Relaxed crystal structures

Cs2HgSbI6 (Fm-3m), relaxed in r2SCAN:
{"group": "Fm-3m", "cell": {"a": 12.249}, "sites": [["Cs", "8c", 0.25, 0.25, 0.25], ["Hg", "4a", 0, 0, 0], ["Sb", "4b", 0.5, 0.5, 0.5], ["I", "24e", 0.254, 0, 0]]}

CsKSrI4 (Imma), relaxed in r2SCAN:
{"group": "Imma", "cell": {"a": 9.637, "b": 9.726, "c": 16.696}, "sites": [["Sr", "4a", 0, 0, 0], ["K", "4d", 0.25, 0.25, 0.75], ["Cs", "4e", 0, 0.25, 0.3617], ["I", "8h", 0, 1.0002, 0.1964], ["I", "8i", 0.2674, 0.25, 0.5237]]}

CsNaSrI4 (Imma), relaxed in r2SCAN:
{"group": "Imma", "cell": {"a": 9.108, "b": 9.597, "c": 16.628}, "sites": [["Sr", "4a", 0, 0, 0], ["Na", "4d", 0.25, 0.25, 0.75], ["Cs", "4e", 0, 0.25, 0.3539], ["I", "8h", 0, 0.9788, 0.1999], ["I", "8i", 0.2547, 0.25, 0.5253]]}

CsRb4I5 (Pmma), relaxed in r2SCAN:
{"group": "Pmma", "cell": {"a": 7.4, "b": 7.386, "c": 22.67}, "sites": [["Cs", "2e", 0.25, 0, 0.0807], ["I", "2e", 0.25, 0, 0.2523], ["Rb", "2e", 0.25, 0, 0.4193], ["I", "2e", 0.25, 0, 0.5839], ["Rb", "2e", 0.25, 0, 0.7515], ["I", "2e", 0.25, 0, 0.9144], ["Rb", "2f", 0.25, 0.5, 0.2628], ["I", "2f", 0.25, 0.5, 0.4213], ["Rb", "2f", 0.25, 0.5, 0.5835], ["I", "2f", 0.25, 0.5, 0.7441]]}

Cs2Sr3I8 (R-3m), relaxed in r2SCAN:
{"group": "R-3m", "cell": {"a": 9.846, "c": 28.759}, "sites": [["Sr", "9e", 0.5, 0, 0], ["Cs", "6c", 0, 0, 0.1342], ["I", "6c", 0, 0, 0.2692], ["I", "18h", 0.1802, 0.8198, 0.0624]]}

CsK4I5 (Pmma), relaxed in r2SCAN:
{"group": "Pmma", "cell": {"a": 7.197, "b": 7.063, "c": 22.068}, "sites": [["Cs", "2e", 0.25, 0, 0.081], ["I", "2e", 0.25, 0, 0.2568], ["K", "2e", 0.25, 0, 0.421], ["I", "2e", 0.25, 0, 0.5829], ["K", "2e", 0.25, 0, 0.748], ["I", "2e", 0.25, 0, 0.909], ["K", "2f", 0.25, 0.5, 0.268], ["I", "2f", 0.25, 0.5, 0.4234], ["K", "2f", 0.25, 0.5, 0.583], ["I", "2f", 0.25, 0.5, 0.7414]]}

CsPbI3 (Pnma), relaxed in r2SCAN:
{"group": "Pnma", "cell": {"a": 9.06, "b": 12.571, "c": 8.576}, "sites": [["Cs", "4c", 0.077, 0.25, 0.9724], ["Pb", "4b", 0, 0, 0.5], ["I", "4c", 0.4942, 0.25, 0.0787], ["I", "8d", 0.3026, 0.0386, 0.692]]}

Cs2Rb7I9 (Amm2), relaxed in r2SCAN:
{"group": "Amm2", "cell": {"a": 7.455, "b": 7.417, "c": 37.793}, "sites": [["Cs", "2a", 0, 0, 0], ["I", "2a", 0, 0, 0.1018], ["Rb", "2a", 0, 0, 0.2025], ["I", "2a", 0, 0, 0.3015], ["Rb", "2a", 0, 0, 0.4024], ["I", "2a", 0, 0, 0.5007], ["Rb", "2a", 0, 0, 0.5988], ["I", "2a", 0, 0, 0.6996], ["Rb", "2a", 0, 0, 0.7983], ["I", "2a", 0, 0, 0.8984], ["Cs", "2b", 0.5, 0, 0.1049], ["I", "2b", 0.5, 0, 0.2046], ["Rb", "2b", 0.5, 0, 0.3013], ["I", "2b", 0.5, 0, 0.3977], ["I", "2b", 0.5, 0, 0.6041], ["Rb", "2b", 0.5, 0, 0.7005], ["I", "2b", 0.5, 0, 0.7977], ["Rb", "2b", 0.5, 0, 0.8924]]}
